Relaxed surfaces of LaSrCuNiGe2N2 (Pmm2)

Miller indices refer to the conventional cell with roughly a = 3.8 Å, b = 3.8 Å, c = 8.8 Å. A slab's termination, or an adsorbate's site, needn't be the most stable one. Unless it was free, the lattice is the bulk crystal's, which may come from another functional.

A (111) slab (3 Cu, 6 Ge, 3 La, 6 N, 3 Ni and 3 Sr atoms), relaxed in RPBE with the first 13 atoms held:
24
Lattice="5.5558 0 0 2.7752 9.3521 0 0 0 22.7542" pbc="T T F"
Ge 5.674 5.783 6.518
Sr 2.837 7.336 7.115
N 5.611 7.548 7.182
Cu 4.212 4.075 7.481
Ni 1.326 4.072 7.608
La 2.718 0.434 7.948
N 0.268 0.31 8.062
Ge 5.535 2.187 8.294
Ge 2.781 4.889 9.223
Sr 5.558 6.459 9.711
N 2.781 6.701 9.786
Cu 1.393 3.108 10.123
Ni 4.171 3.107 10.123
N 5.572 8.878 10.534
La 2.774 8.995 10.501
Ge 2.8 1.372 11.06
Ge 5.543 4.058 11.962
Sr 2.802 5.653 12.359
N 5.598 5.917 12.378
Ni 1.321 2.174 12.647
Cu 4.266 2.141 12.754
N 2.974 8.119 12.921
La 5.555 8.126 12.993
Ge 0.141 0.459 13.762

A (111) slab with N added as an adsorbate (3 Cu, 6 Ge, 3 La, 7 N, 3 Ni and 3 Sr atoms), relaxed in RPBE with the first 13 atoms held:
25
Lattice="5.5558 0 0 2.7752 9.3521 0 0 0 22.7542" pbc="T T F"
Ge 5.674 5.783 6.518
Sr 2.837 7.336 7.115
N 5.611 7.548 7.182
Cu 4.212 4.075 7.481
Ni 1.326 4.072 7.608
La 2.718 0.434 7.948
N 0.268 0.31 8.062
Ge 5.535 2.187 8.294
Ge 2.781 4.889 9.223
Sr 5.558 6.459 9.711
N 2.781 6.701 9.786
Cu 1.393 3.108 10.123
Ni 4.171 3.107 10.123
N 5.52 8.913 10.477
La 2.779 8.984 10.482
Ge 2.813 1.4 11.058
Ge 5.542 4.017 11.934
Sr 2.781 5.638 12.364
N 5.583 5.86 12.375
Ni 1.234 2.176 12.891
N 2.791 1.198 13.035
Cu 4.322 2.302 13.039
La 5.522 8.122 13.015
N 2.895 8.198 12.974
Ge 5.609 0.38 14.054

A (111) slab with N added as an adsorbate (3 Cu, 6 Ge, 3 La, 7 N, 3 Ni and 3 Sr atoms), relaxed in RPBE with the first 13 atoms held:
25
Lattice="5.5558 0 0 2.7752 9.3521 0 0 0 22.7542" pbc="T T F"
Ge 5.674 5.783 6.518
Sr 2.837 7.336 7.115
N 5.611 7.548 7.182
Cu 4.212 4.075 7.481
Ni 1.326 4.072 7.608
La 2.718 0.434 7.948
N 0.268 0.31 8.062
Ge 5.535 2.187 8.294
Ge 2.781 4.889 9.223
Sr 5.558 6.459 9.711
N 2.781 6.701 9.786
Cu 1.393 3.108 10.123
Ni 4.171 3.107 10.123
N 5.524 8.923 10.436
La 2.802 8.965 10.525
Ge 2.843 1.391 10.974
Ge 5.586 4.029 12.001
Sr 2.776 5.656 12.398
N 5.507 5.847 12.388
Ni 1.43 2.125 12.703
Cu 4.286 2.134 12.761
N 2.539 8.098 12.877
La 5.579 8.221 13.064
Ge 5.446 0.354 13.924
N 1.696 0.841 13.981

A (111) slab with N added as an adsorbate (3 Cu, 6 Ge, 3 La, 7 N, 3 Ni and 3 Sr atoms), relaxed in RPBE with the first 13 atoms held:
25
Lattice="5.5558 0 0 2.7752 9.3521 0 0 0 22.7542" pbc="T T F"
Ge 0.139 0.454 6.506
N 3.006 8.106 7.335
La 5.546 8.121 7.265
Cu 4.263 2.122 7.536
Ni 1.321 2.164 7.627
Sr 2.803 5.642 7.889
N 5.6 5.917 7.881
Ge 5.546 4.054 8.295
Ge 2.783 1.353 9.223
N 5.558 8.889 9.788
La 2.781 8.968 9.763
Cu 1.393 3.108 10.131
Ni 4.171 3.107 10.131
N 2.757 6.645 10.511
Sr 5.59 6.429 10.587
Ge 2.846 4.848 10.991
Ge 5.573 2.205 11.957
N 0.212 0.339 12.164
La 2.705 0.421 12.345
Ni 1.472 4.011 12.718
Cu 4.249 4.052 12.814
N 5.572 7.617 13.109
Sr 2.751 7.306 13.245
Ge 5.491 5.859 13.871
N 1.648 5.153 14.089
